Relaxed point defects in Gd6WO12 (R-3)

Each is one defect in a periodic cell, named by the atoms that it adds and removes. Nearby atoms may have rearranged, and its site needn't be the most stable one. Unless it was free, the lattice is the bulk crystal's, which may come from another functional.

One O vacancy (Gd36O71W6), relaxed in r2SCAN:
113
Lattice="0 11.4258 3.1569 -9.8951 28.5646 3.1569 -9.8951 11.4258 12.6276" pbc="T T T"
O -1.275 4.126 0.596
O -2.06 6.034 2.472
O -4.185 12.387 2.507
Gd -0.836 7.939 2.93
Gd -2.653 13.942 2.918
Gd -5.774 16.494 2.933
Gd -7.611 22.508 2.915
W -4.978 20.027 3.166
Gd -3.466 10.408 3.351
O -2.894 8.3 3.791
O -6.252 24.093 3.789
O -1.601 11.758 4.212
O -4.441 18.473 4.193
O -6.567 20.345 4.205
O -3.898 21.244 4.204
O -9.394 27.022 4.198
O -8.817 29.797 4.197
O -6.013 13.095 5.236
O -3.342 13.993 5.235
O -5.452 15.869 5.261
O -8.307 22.528 5.251
O -9.123 32.367 5.637
O -4.168 6.667 5.656
O -3.66 10.215 5.658
O -7.003 26.022 5.665
Gd -5.755 10.798 6.088
Gd -6.441 23.911 6.09
Gd -11.382 32.493 6.06
Gd -7.599 16.793 6.152
W -4.939 14.311 6.288
Gd -4.12 17.827 6.512
Gd -7.272 20.403 6.522
Gd -9.064 26.408 6.531
Gd -8.399 30.395 6.504
O -6.225 18.403 6.946
O -5.721 21.94 6.94
O -10.672 30.518 6.938
O -11.173 26.948 6.973
O -7.838 28.296 6.966
O -4.417 12.76 7.342
O -6.534 14.628 7.335
O -9.415 21.289 7.342
O -3.849 15.521 7.352
O -8.817 24.077 7.351
O -10.981 33.084 8.379
O -10.409 35.842 8.404
O -8.19 16.761 8.534
O -6.992 20.338 8.815
O -9.127 26.682 8.84
O -11.941 28.891 8.813
O -8.63 30.219 8.825
Gd -6.443 18.213 9.247
Gd -10.728 30.797 9.182
Gd -7.565 11.084 9.263
Gd -11.367 26.794 9.329
Gd -12.527 36.778 9.264
W -9.909 34.298 9.444
Gd -7.249 14.685 9.636
W -9.864 17.081 9.62
Gd -9.041 20.819 9.665
Gd -8.409 24.704 9.668
Gd -13.37 33.258 9.666
Gd -12.2 40.37 9.67
O -11.184 21.24 10.072
O -7.796 22.621 10.109
O -10.662 24.778 10.084
O -12.733 31.155 10.159
O -8.914 18.538 10.342
O -9.379 15.369 10.414
O -11.504 34.619 10.494
O -15.356 38.7 11.548
O -15.985 35.95 11.566
O -13.258 36.81 11.582
O -11.081 27.259 11.668
O -11.992 23.15 11.945
O -8.604 24.48 11.948
O -9.134 20.995 11.972
O -14.096 29.526 11.974
O -13.599 33.108 11.98
Gd -11.382 21.076 12.394
Gd -10.717 25.053 12.413
Gd -15.706 33.65 12.403
Gd -12.645 31.124 12.465
W -14.864 37.162 12.606
Gd -9.072 14.943 12.799
Gd -8.429 19.003 12.805
Gd -13.328 27.54 12.773
Gd -12.234 34.703 12.815
Gd -14.002 40.695 12.831
O -10.673 19.099 13.243
O -12.82 25.421 13.263
O -16.105 41.23 13.262
O -15.6 44.8 13.271
O -11.5 29.105 13.514
O -14.37 35.616 13.663
O -16.462 37.504 13.656
O -13.789 38.392 13.65
O -10.996 21.648 14.724
O -10.44 24.402 14.744
O -15.948 30.22 14.738
O -13.263 31.134 14.744
O -15.394 32.985 14.721
O -18.205 39.68 14.73
O -13.542 27.401 15.088
O -16.89 43.161 15.134
Gd -16.338 41.048 15.569
W -9.908 22.866 15.78
Gd -12.214 28.993 15.969
Gd -14.033 34.973 15.979
Gd -17.163 37.539 15.983
O -15.626 39.072 16.413
O -17.79 45.45 16.372
O -18.521 47.368 18.254
